Relaxed surfaces of RhMg4LiF12 (I41md)

Miller indices refer to the conventional cell with roughly a = 6.6 Å, c = 18.4 Å. A slab's termination, or an adsorbate's site, needn't be the most stable one. Unless it was free, the lattice is the bulk crystal's, which may come from another functional.

A (101) slab (48 F, 4 Li, 16 Mg and 4 Rh atoms), relaxed in r2SCAN with the first 27 atoms held:
72
Lattice="6.5578 0 0 -3.2789 9.7496 0 0 0 27.063" pbc="T T F"
F 3.279 0.745 11.21
Mg 3.279 7.334 11.495
F 0 3.867 11.657
Mg 0 8.556 11.931
F -1.96 8.634 11.959
F 1.96 8.634 11.959
F 3.279 3.655 12.288
Li 0 0.346 12.481
F 0 6.761 12.723
Mg 3.279 1.659 12.95
F 1.35 1.789 12.997
F 5.208 1.789 12.997
F 3.279 6.54 13.346
Mg 0 3.13 13.475
F 0 9.599 13.717
F -1.331 4.62 14.008
F 1.331 4.62 14.008
Mg 3.279 4.644 14.016
F 3.279 9.433 14.414
Mg 0 5.983 14.494
F 3.279 2.784 14.726
F -1.294 7.543 15.051
F 1.294 7.543 15.051
Rh 3.279 7.585 15.066
F 0 2.549 15.349
Mg 0 8.968 15.56
F 3.279 5.687 15.736
F 3.279 8.958 7.174
F -1.479 6.84 7.418
F 1.479 6.84 7.418
Mg 3.279 7.073 7.783
F 0 2.013 8.187
Mg 0 6.67 8.498
F 3.279 5.228 8.645
F 1.957 0.202 8.795
F 4.601 0.202 8.795
Rh 0 0.18 8.854
F 0 4.924 9.273
Mg 3.279 1.389 9.436
F 3.279 7.994 9.564
F 2.035 2.967 9.783
F 4.523 2.967 9.783
Mg 0 3.082 9.863
F 0 7.523 10.209
Rh 3.279 4.427 10.404
F 0 1.191 10.582
F 2.035 5.819 11.021
F 4.523 5.819 11.021
Li 0 5.704 11.132
Mg 0 0.8 16.003
F 1.994 0.666 16.085
F 4.564 0.666 16.085
F 0 5.517 16.402
Rh 3.279 2.113 16.617
F 3.279 8.631 16.83
Li 0 3.644 17.074
F 2.045 3.539 17.174
F 4.513 3.539 17.174
F 0 8.355 17.403
Mg 3.279 5.036 17.568
F 0 1.636 17.748
F -2.004 6.299 18.231
F 2.004 6.299 18.231
Mg 0 6.193 18.295
F 3.279 1.374 18.442
Li 3.279 7.612 18.439
F 0 4.353 18.831
Mg 0 9.218 19.133
Mg 0 0.962 19.42
F -1.815 9.645 19.741
F 1.815 9.645 19.741
F 0 7.447 19.787

A (100) slab (96 F, 8 Li, 32 Mg and 8 Rh atoms), relaxed in r2SCAN:
144
Lattice="6.5578 0 0 0 18.3633 0 0 0 26.8759" pbc="T T F"
F 3.279 1.424 7.083
F 3.279 13.637 7.124
F 3.279 16.754 7.119
F 3.279 4.581 7.214
F 3.279 7.688 7.214
F 3.279 10.662 7.23
Li 3.279 15.239 7.998
Mg 3.279 2.923 8.181
Mg 3.279 18.266 8.243
Mg 3.279 6.056 8.333
F 1.279 -0.001 8.406
F 5.279 -0.001 8.406
F 1.302 3.127 8.431
F 5.256 3.127 8.431
F 1.256 6.121 8.415
F 5.301 6.121 8.415
F 1.247 9.151 8.438
F 5.311 9.151 8.438
F 1.223 12.17 8.424
F 5.334 12.17 8.424
Mg 3.279 12.321 8.41
Rh 0 13.801 8.444
F 1.201 15.321 8.384
F 5.356 15.321 8.384
Li 0 1.547 8.507
Rh 3.279 9.176 8.475
Mg 0 16.997 8.517
Mg 0 4.492 8.67
Mg 0 7.522 8.795
Mg 0 10.669 8.783
F 3.279 1.589 9.712
F 3.279 10.728 9.721
F 3.279 4.706 9.841
F 3.279 7.615 9.763
F 3.279 13.63 9.795
F 3.279 16.968 9.784
F 0 13.748 10.372
F 0 1.605 10.55
F 0 16.854 10.493
F 0 4.654 10.566
F 0 7.693 10.635
F 0 10.633 10.639
Mg 3.279 1.547 11.604
Mg 3.279 16.719 11.641
F 1.98 0.029 11.748
F 4.578 0.029 11.748
Mg 3.279 13.667 11.723
F 1.942 15.247 11.697
F 4.616 15.247 11.697
Rh 0 0.065 11.766
F 2.005 3.118 11.772
F 4.553 3.118 11.772
Mg 0 3.211 11.838
Rh 3.279 4.677 11.795
F 2.031 6.191 11.843
F 4.527 6.191 11.843
Mg 3.279 7.79 11.8
F 1.956 9.171 11.848
F 4.602 9.171 11.848
Li 3.279 10.722 11.788
F 1.912 12.246 11.804
F 4.646 12.246 11.804
Mg 0 15.304 11.763
Li 0 6.129 11.999
Mg 0 9.089 12.023
Mg 0 12.104 11.95
F 0 1.567 13.025
F 0 16.858 13.032
F 0 13.796 13.057
F 0 4.576 13.186
F 0 7.635 13.295
F 0 10.679 13.275
F 3.279 1.498 13.601
F 3.279 16.816 13.581
F 3.279 13.758 13.69
F 3.279 4.615 13.819
F 3.279 7.676 13.844
F 3.279 10.749 13.851
Mg 3.279 2.922 14.926
Li 3.279 15.311 14.877
Mg 3.279 18.27 14.853
Mg 3.279 12.393 15.038
F 1.248 15.372 15.033
F 5.31 15.372 15.033
F 1.323 18.352 15.028
F 5.235 18.352 15.028
Li 0 1.54 15.088
F 1.367 3.065 15.072
F 5.191 3.065 15.072
Mg 3.279 6.122 15.113
F 1.299 9.211 15.128
Rh 3.279 9.246 15.11
F 5.259 9.211 15.128
F 1.274 12.3 15.104
F 5.284 12.3 15.104
Rh 0 13.859 15.081
Mg 0 16.971 15.076
Mg 0 4.485 15.153
F 1.337 6.065 15.179
F 5.221 6.065 15.179
Mg 0 7.537 15.235
Mg 0 10.729 15.272
F 3.279 1.451 16.236
F 3.279 16.875 16.241
F 3.279 10.787 16.326
F 3.279 13.836 16.31
F 3.279 7.672 16.382
F 3.279 4.566 16.504
F 0 13.888 17.035
F 0 4.449 17.081
F 0 7.787 17.092
F 0 16.797 17.113
F 0 1.546 17.155
F 0 10.771 17.164
Mg 3.279 1.487 18.093
Mg 3.279 16.704 18.081
Mg 3.279 13.674 18.206
Rh 3.279 4.619 18.432
Mg 3.279 7.815 18.359
Li 3.279 10.729 18.369
F 1.977 12.308 18.445
F 4.581 12.308 18.445
F 2.032 18.333 18.438
F 4.526 18.333 18.438
Rh 0 18.358 18.401
F 2.055 2.988 18.451
F 4.502 2.988 18.451
Mg 0 3.139 18.466
F 2.078 6.139 18.492
F 4.48 6.139 18.492
F 2 9.18 18.47
F 4.558 9.18 18.47
Mg 0 15.238 18.542
F 2.023 15.302 18.461
F 4.535 15.302 18.461
Mg 0 9.084 18.632
Mg 0 12.105 18.695
Li 0 6.058 18.878
F 0 1.48 19.645
F 0 13.762 19.662
F 0 16.87 19.662
F 0 4.455 19.752
F 0 7.573 19.757
F 0 10.606 19.793

A (101) slab (48 F, 4 Li, 16 Mg and 4 Rh atoms), relaxed in r2SCAN with the first 27 atoms held:
72
Lattice="6.5578 0 0 -3.2789 9.7496 0 0 0 27.1267" pbc="T T F"
F 0 7.669 11.239
Rh 3.279 4.364 11.492
F 0 1.057 11.623
Li 0 5.773 11.995
F 2.043 5.796 12.003
F 4.515 5.796 12.003
F 3.279 0.745 12.267
Mg 3.279 7.334 12.552
F 0 3.867 12.715
F -1.96 8.634 13.017
Mg 0 8.556 12.989
F 1.96 8.634 13.017
F 3.279 3.655 13.346
Li 0 0.346 13.539
F 0 6.761 13.781
Mg 3.279 1.659 14.008
F 1.35 1.789 14.054
F 5.208 1.789 14.054
F 3.279 6.54 14.403
Mg 0 3.13 14.533
F 0 9.599 14.774
F -1.331 4.62 15.065
F 1.331 4.62 15.065
Mg 3.279 4.644 15.073
F 3.279 9.433 15.471
Mg 0 5.983 15.552
F 3.279 2.784 15.784
F 3.279 5.836 7.14
F -1.39 4.157 7.797
F 1.39 4.157 7.797
Mg 3.279 4.021 7.862
F 3.279 8.851 8.209
Mg 0 5.245 8.409
Mg 3.279 6.917 8.65
F 3.279 2.277 8.678
F -1.264 6.931 8.717
F 1.264 6.931 8.717
F 0 1.865 9.298
Mg 0 8.173 9.463
F 3.279 5.097 9.671
F -1.275 9.737 9.845
F 1.275 9.737 9.845
Rh 0 0.037 9.91
F 0 4.783 10.272
Mg 3.279 1.475 10.378
F 3.279 7.873 10.557
F 2 2.9 11.015
F 4.558 2.9 11.015
Mg 0 2.995 10.991
F -1.302 7.551 16.099
F 1.302 7.551 16.099
Rh 3.279 7.593 16.102
F 0 2.572 16.399
Mg 0 8.964 16.652
F 3.279 5.69 16.808
F 2.023 0.71 17.15
F 4.535 0.71 17.15
Mg 0 0.865 17.182
F 0 5.478 17.368
Rh 3.279 2.183 17.683
F 3.279 8.621 17.795
F 2.058 3.594 18.324
F 4.499 3.594 18.324
F 0 8.202 18.437
Li 0 3.409 18.642
Mg 3.279 5.131 18.688
F 0 1.561 18.915
Mg 0 6.348 19.035
F -2.001 6.446 19.304
F 2.001 6.446 19.304
Li 3.279 7.772 19.399
F 0 4.709 19.947

A (110) slab (72 F, 6 Li, 24 Mg and 6 Rh atoms), relaxed in r2SCAN:
108
Lattice="9.2742 0 0 -4.6371 9.1817 0 0 0 27.8413" pbc="T T F"
F 0.704 1.455 7.147
F 0.572 4.524 7.123
F 5.578 4.459 7.145
F 0.701 7.675 7.14
F 5.342 1.514 7.161
F -3.635 7.7 7.272
Li 5.133 6.075 7.789
Rh 4.524 0.017 8.075
Mg 0.153 2.957 8.131
Mg 4.682 3.177 8.115
Mg 0.157 6.059 8.112
Mg -4.482 9.109 8.159
F 3.666 1.586 8.917
F 8.222 1.585 8.946
F 3.602 4.479 8.95
F -1.012 4.629 8.978
F -0.96 7.579 8.95
F 3.505 7.916 8.955
F 5.865 0.032 9.465
F 1.42 6.065 9.532
F 1.39 0.03 9.626
F 1.345 3.056 9.597
F 6.002 3.07 9.59
F 6.023 6.15 9.607
Mg 6.955 1.523 10.405
Rh -2.329 4.635 10.441
Mg 2.362 7.527 10.424
Mg -2.295 7.769 10.445
Li 2.367 1.543 10.487
Mg 2.373 4.485 10.45
F 7.898 0.024 11.307
F -1.382 3.076 11.3
F -1.412 6.145 11.29
F 3.344 6.088 11.326
F -1.312 9.148 11.34
F 3.334 3.068 11.398
F 5.626 1.48 11.833
F 1.018 7.675 11.799
F 0.922 1.57 11.923
F 1.002 4.595 11.866
F 5.593 4.58 11.903
F -3.701 7.668 11.892
Mg 0.022 3.205 12.744
Rh 0.007 0.052 12.753
Mg 4.677 2.93 12.777
Li 0.03 6.127 12.754
Mg 4.659 6.104 12.771
Mg 0.037 9.082 12.756
F 8.391 1.575 13.606
F 3.724 7.667 13.625
F 3.704 1.482 13.679
F -0.93 4.577 13.669
F 3.707 4.595 13.666
F -0.941 7.652 13.675
F 1.389 0.004 14.175
F 1.406 3.076 14.216
F 6.014 3.061 14.166
F 6.023 6.072 14.162
F 1.435 6.166 14.236
F 1.389 9.168 14.172
Mg 2.34 1.513 15.07
Li 6.985 1.536 15.088
Mg 6.993 4.491 15.085
Rh 2.325 4.642 15.088
Mg -2.278 7.521 15.065
Mg 2.341 7.796 15.098
F 3.255 3.078 15.949
F 3.24 6.161 15.918
F -1.363 9.17 15.938
F 7.958 0.004 15.976
F -1.301 3.084 16.042
F -1.33 6.071 16.008
F -3.621 7.658 16.444
F 1.026 1.497 16.516
F 0.943 4.614 16.534
F 5.644 4.557 16.501
F 0.937 7.666 16.541
F 5.543 1.555 16.551
Rh 4.627 0.044 17.401
Mg 0.043 2.936 17.417
Mg 4.66 3.178 17.396
Mg -0.001 6.114 17.436
Li 4.686 6.134 17.355
Mg -4.583 9.075 17.391
F 3.704 1.559 18.235
F 3.709 4.621 18.215
F 3.663 7.646 18.244
F 8.375 1.474 18.309
F -0.954 7.66 18.252
F -1.091 4.623 18.377
F 5.944 0.038 18.864
F 5.996 2.988 18.891
F 1.186 3.326 18.886
F 1.266 6.176 18.895
F 5.985 6.176 18.924
F -3.354 9.07 18.891
Mg 7.113 1.468 19.729
Mg 2.474 4.518 19.682
Mg 2.472 7.548 19.711
Mg -2.274 7.768 19.727
Rh 6.843 4.607 19.766
Li 2.815 1.484 20.052
F 3.32 3.109 20.569
F 7.656 3.084 20.701
F 3.022 6.046 20.695
F -1.614 6.105 20.681
F -1.377 9.05 20.697
F 2.89 9.114 20.718

A (116) slab (120 F, 10 Li, 40 Mg and 10 Rh atoms), relaxed in r2SCAN with the first 60 atoms held:
180
Lattice="9.2742 0 0 0 16.6681 0 0 0 26.1768" pbc="T T F"
F 5.578 2.792 11.242
F 6.014 11.126 11.242
F 1.403 0.016 11.292
F 6.023 0.024 11.272
F 0.874 2.779 11.344
F 1.364 5.611 11.28
F 6.058 5.564 11.312
F 0.915 8.35 11.292
F 5.57 8.358 11.272
F 1.445 11.113 11.344
F 0.954 13.945 11.28
F 5.534 13.898 11.312
F 3.696 1.221 12.279
F 8.4 1.32 12.307
F 3.273 4.018 12.331
F 7.853 4.066 12.301
F 3.704 6.801 12.3
F 8.359 6.822 12.3
F 7.897 9.555 12.279
F 3.193 9.654 12.307
F 3.74 12.4 12.301
F 8.32 12.352 12.331
F 7.888 15.135 12.3
F 3.234 15.156 12.3
Mg 4.637 2.803 12.968
Mg 2.319 5.598 12.994
Mg 6.956 11.137 12.968
Mg 0 13.932 12.994
Mg 2.319 0.085 13.059
Li 6.956 0.1 13.081
Rh 6.956 5.675 13.11
Mg 0 8.419 13.059
Li 4.637 8.434 13.081
Rh 4.637 14.009 13.11
Mg 0 2.949 13.188
Mg 2.319 11.283 13.188
F 6.001 1.74 13.834
F 0.933 4.488 13.827
F 5.552 4.48 13.846
F 1.377 7.256 13.796
F 5.591 10.075 13.834
F 1.386 12.822 13.827
F 6.04 12.814 13.846
F 0.941 15.59 13.796
F 1.421 1.694 13.867
F 6.082 7.243 13.898
F 0.897 10.028 13.867
F 5.511 15.577 13.898
F 3.26 5.685 14.833
F 8.333 14.019 14.833
F 7.91 0.148 14.886
F 3.216 0.196 14.855
F 8.342 2.931 14.854
F 3.722 2.952 14.855
F 7.83 5.784 14.861
F 3.683 8.482 14.886
F 8.377 8.53 14.855
F 3.251 11.265 14.854
F 7.871 11.286 14.855
F 3.763 14.118 14.861
F 2.811 0.791 7.112
F 8.782 9.125 7.112
F 8.035 0.647 7.235
F 8.059 3.445 7.16
F 3.815 3.521 7.2
F 3.233 6.244 7.235
F 7.878 6.233 7.165
F 3.558 8.981 7.235
F 3.534 11.779 7.16
F 7.778 11.855 7.2
F 3.714 14.567 7.165
F 8.36 14.578 7.235
Li 7.624 7.888 7.815
Li 3.969 16.222 7.815
Mg 7.025 2.083 7.92
Mg 9.004 4.939 7.887
Mg 4.568 10.417 7.92
Mg 2.588 13.273 7.887
Mg 2.448 2.354 8.036
Rh 4.611 5.106 8.023
Mg 2.293 7.788 7.955
Mg 9.144 10.688 8.036
Rh 6.981 13.44 8.023
Mg 0.026 16.122 7.955
F 1.281 3.853 8.3
F 1.038 12.187 8.3
F 5.498 1.207 8.629
F 0.888 6.621 8.609
F 6.095 9.541 8.629
F 1.43 14.955 8.609
F 0.917 1.103 8.799
F 6.02 3.894 8.764
F 5.465 6.687 8.825
F 1.402 9.437 8.799
F 5.573 12.228 8.764
F 6.127 15.021 8.825
F 3.734 5.157 9.725
F 7.859 13.491 9.725
F 7.862 2.346 9.76
F 3.22 2.397 9.789
F 8.341 5.068 9.768
F 3.168 7.901 9.778
F 7.971 7.921 9.769
F 3.73 10.68 9.76
F 8.373 10.731 9.789
F 3.251 13.402 9.768
F 8.425 16.235 9.778
F 3.621 16.255 9.769
Mg 4.632 1.136 10.402
Mg 0.025 6.675 10.391
Mg 6.96 9.47 10.402
Mg 2.294 15.009 10.391
Mg 6.933 3.951 10.503
Mg 4.66 12.285 10.503
Rh 0.007 1.202 10.556
Li 2.353 3.909 10.619
Mg 4.641 6.833 10.624
Rh 2.312 9.536 10.556
Li 9.24 12.243 10.619
Mg 6.951 15.167 10.624
Mg 2.329 7.279 15.524
Mg 9.263 15.613 15.524
Mg 6.975 1.734 15.56
Mg 4.615 4.523 15.613
Li 0.024 4.589 15.577
Mg 4.617 10.068 15.56
Li 2.295 12.923 15.577
Mg 6.978 12.857 15.613
Rh 2.319 1.804 15.651
Rh 0 10.138 15.651
Mg 6.996 7.42 15.773
Mg 4.597 15.754 15.773
F 6.063 3.437 16.322
F 0.958 6.169 16.325
F 5.53 11.771 16.322
F 1.361 14.503 16.325
F 0.92 0.609 16.359
F 5.574 0.616 16.365
F 1.406 3.386 16.356
F 1.398 8.943 16.359
F 6.019 8.95 16.365
F 0.912 11.72 16.356
F 5.484 6.177 16.453
F 6.109 14.511 16.453
F 7.903 1.844 17.422
F 3.183 1.935 17.411
F 3.731 4.565 17.412
F 7.908 7.321 17.447
F 3.209 7.446 17.395
F 3.69 10.178 17.422
F 8.41 10.269 17.411
F 7.862 12.899 17.412
F 3.685 15.655 17.447
F 8.383 15.78 17.395
F 8.422 4.623 17.744
F 3.171 12.957 17.744
Mg 6.903 3.481 18.1
Mg 0.182 6.282 18.095
Mg 4.69 11.815 18.1
Mg 2.136 14.616 18.095
Mg 0.105 0.777 18.168
Li 5.025 0.839 18.185
Mg 2.116 3.52 18.187
Rh 4.606 6.239 18.178
Mg 2.213 9.111 18.168
Li 6.567 9.173 18.185
Mg 0.202 11.854 18.187
Rh 6.987 14.573 18.178
F 5.69 2.333 18.941
F 5.968 5.079 18.919
F 1.58 5.152 18.916
F 1.034 7.817 18.88
F 5.903 10.667 18.941
F 5.625 13.413 18.919
F 0.738 13.486 18.916
F 1.285 16.152 18.88
F 0.911 2.291 18.951
F 5.38 7.793 18.952
F 1.407 10.625 18.951
F 6.212 16.127 18.952
